Relaxed structures: Pnma YAlO3(100) on Pm-3m Sr3BiN(110)

1 cell of YAlO3(100) on 1 of Sr3BiN(110), with [001] along [001]; the film is strained by +0.8% and +0.1% in the plane and −0.2% along its normal. The learned potential PET-MAD placed the film on the substrate, for up to three pairs of terminations. DFT then relaxed up to 6 Å on each side of the interface, with the rest of the substrate held and the rest of the film rigid, and the same atoms of each slab alone.

The interface (14 Al, 6 Bi, 6 N, 42 O, 18 Sr and 14 Y atoms), relaxed in r2SCAN+rVV10:
100
Lattice="5.2091 0 0 0 7.3668 0 0 0 56" pbc="T T F"
Sr 2.605 2.093 7.593
Sr 0.003 7.148 8.916
N 2.601 0.215 8.986
Bi 0.001 3.574 9.124
Sr 2.607 5.397 10.652
Sr 2.605 1.712 11.002
Bi 0 0 12.679
Sr 0 3.683 12.679
N 2.605 3.683 12.679
Sr 2.605 1.842 14.521
Sr 2.605 5.525 14.521
Sr 0 0 16.362
N 2.605 0 16.362
Bi 0 3.683 16.362
Sr 2.605 1.842 18.204
Sr 2.605 5.525 18.204
Bi 0 0 20.046
Sr 0 3.683 20.046
N 2.605 3.683 20.046
Sr 2.605 1.842 21.887
Sr 2.605 5.525 21.887
Sr 5.201 0.027 23.706
Bi 5.189 3.611 23.678
N 2.596 7.329 23.733
Sr 2.571 5.261 25.325
Sr 2.59 1.508 25.863
N 2.515 3.664 27.13
Sr 5.164 3.4 27.285
Bi 0.029 7.246 27.649
Sr 2.606 5.303 28.879
O 3.648 3.398 30.576
O 3.588 6.642 30.71
Y 4.518 1.275 30.928
O 1.577 5.004 31.335
O 2.372 1.345 31.625
Al 2.166 3.235 31.663
Al 2.118 6.794 31.728
Y 4.63 4.997 31.821
O 0.497 2.847 32.543
O 0.473 7.183 32.542
O 3.079 3.51 33.206
O 3.039 6.546 33.263
Y 1.933 1.344 33.92
O 5.079 5.018 34.096
Al 4.631 3.163 34.203
Al 4.621 6.867 34.218
O 4.194 1.335 34.347
Y 2.077 5.01 34.576
O 0.946 2.857 35.31
O 0.945 7.183 35.311
O 3.558 3.5 35.805
O 3.564 6.531 35.819
Y 4.68 1.331 36.625
O 1.58 5.015 36.782
Al 2.018 3.173 36.893
Al 2.019 6.856 36.893
O 2.456 1.331 37.005
Y 4.565 5.015 37.162
O 0.494 2.844 37.994
O 0.493 7.184 37.991
O 3.098 3.501 38.443
O 3.097 6.528 38.443
Y 1.961 1.331 39.273
O 5.061 5.015 39.431
Al 4.623 3.173 39.542
Al 4.622 6.856 39.542
O 4.184 1.331 39.654
Y 2.076 5.015 39.811
O 0.938 2.844 40.643
O 0.939 7.184 40.64
O 3.543 3.501 41.091
O 3.544 6.528 41.092
Y 4.68 1.331 41.922
O 1.58 5.015 42.08
Al 2.018 3.173 42.191
Al 2.019 6.856 42.191
O 2.456 1.331 42.303
Y 4.565 5.015 42.46
O 0.494 2.844 43.292
O 0.493 7.184 43.288
O 3.11 3.502 43.74
O 3.11 6.527 43.74
Y 1.972 1.332 44.545
O 5.049 5.014 44.785
Al 4.619 3.153 44.864
Al 4.619 6.875 44.865
O 4.182 1.331 44.975
Y 2.132 5.015 45.144
O 0.966 2.862 45.863
O 0.969 7.166 45.86
O 3.524 3.468 46.459
O 3.524 6.56 46.458
Y 4.651 1.334 47.343
Al 1.889 3.078 47.414
Al 1.889 6.951 47.413
O 1.79 5.014 47.473
O 2.452 1.33 47.694
Y 4.777 5.016 47.738
O 0.357 3.054 48.411
O 0.357 6.978 48.409

The strained slab of Pnma YAlO3(100) alone (14 Al, 42 O and 14 Y atoms), relaxed in r2SCAN+rVV10:
70
Lattice="5.2091 0 0 0 7.3668 0 0 0 32" pbc="T T F"
O 3.651 3.254 7.146
O 3.651 6.699 7.146
Y 4.445 1.293 7.814
O 1.566 4.976 7.851
O 2.219 1.293 8.073
Al 2.128 3.233 8.136
Al 2.128 6.72 8.136
Y 4.577 4.977 8.193
O 0.489 2.844 9.078
O 0.49 7.108 9.077
O 3.043 3.443 9.688
O 3.044 6.509 9.688
Y 1.882 1.293 10.396
O 5.034 4.976 10.57
O 4.176 1.293 10.734
Al 4.601 3.155 10.683
Al 4.601 6.797 10.683
Y 2.034 4.976 11.004
O 0.903 2.809 11.789
O 0.904 7.143 11.787
O 3.525 3.451 12.267
O 3.525 6.502 12.267
Y 4.649 1.293 13.079
O 1.548 4.977 13.236
Al 1.986 3.135 13.348
Al 1.987 6.818 13.347
O 2.425 1.293 13.459
Y 4.533 4.976 13.616
O 0.462 2.806 14.449
O 0.462 7.146 14.445
O 3.066 3.462 14.897
O 3.066 6.49 14.897
Y 1.929 1.293 15.728
O 5.029 4.977 15.885
Al 4.591 3.135 15.996
Al 4.591 6.818 15.996
O 4.153 1.293 16.108
Y 2.044 4.976 16.265
O 0.906 2.806 17.097
O 0.907 7.146 17.094
O 3.511 3.463 17.546
O 3.512 6.489 17.546
Y 4.649 1.293 18.377
O 1.548 4.977 18.534
Al 1.986 3.135 18.645
Al 1.987 6.818 18.645
O 2.425 1.293 18.757
Y 4.533 4.976 18.914
O 0.462 2.806 19.746
O 0.462 7.146 19.742
O 3.078 3.463 20.195
O 3.079 6.489 20.195
Y 1.941 1.293 21
O 5.017 4.976 21.239
Al 4.588 3.115 21.318
Al 4.588 6.837 21.319
O 4.15 1.292 21.429
Y 2.101 4.976 21.598
O 0.935 2.823 22.317
O 0.938 7.127 22.314
O 3.492 3.429 22.913
O 3.492 6.522 22.913
Y 4.62 1.296 23.797
Al 1.858 3.039 23.868
O 1.758 4.976 23.928
Al 1.857 6.912 23.867
O 2.421 1.292 24.148
Y 4.746 4.978 24.193
O 0.325 3.016 24.865
O 0.326 6.939 24.863
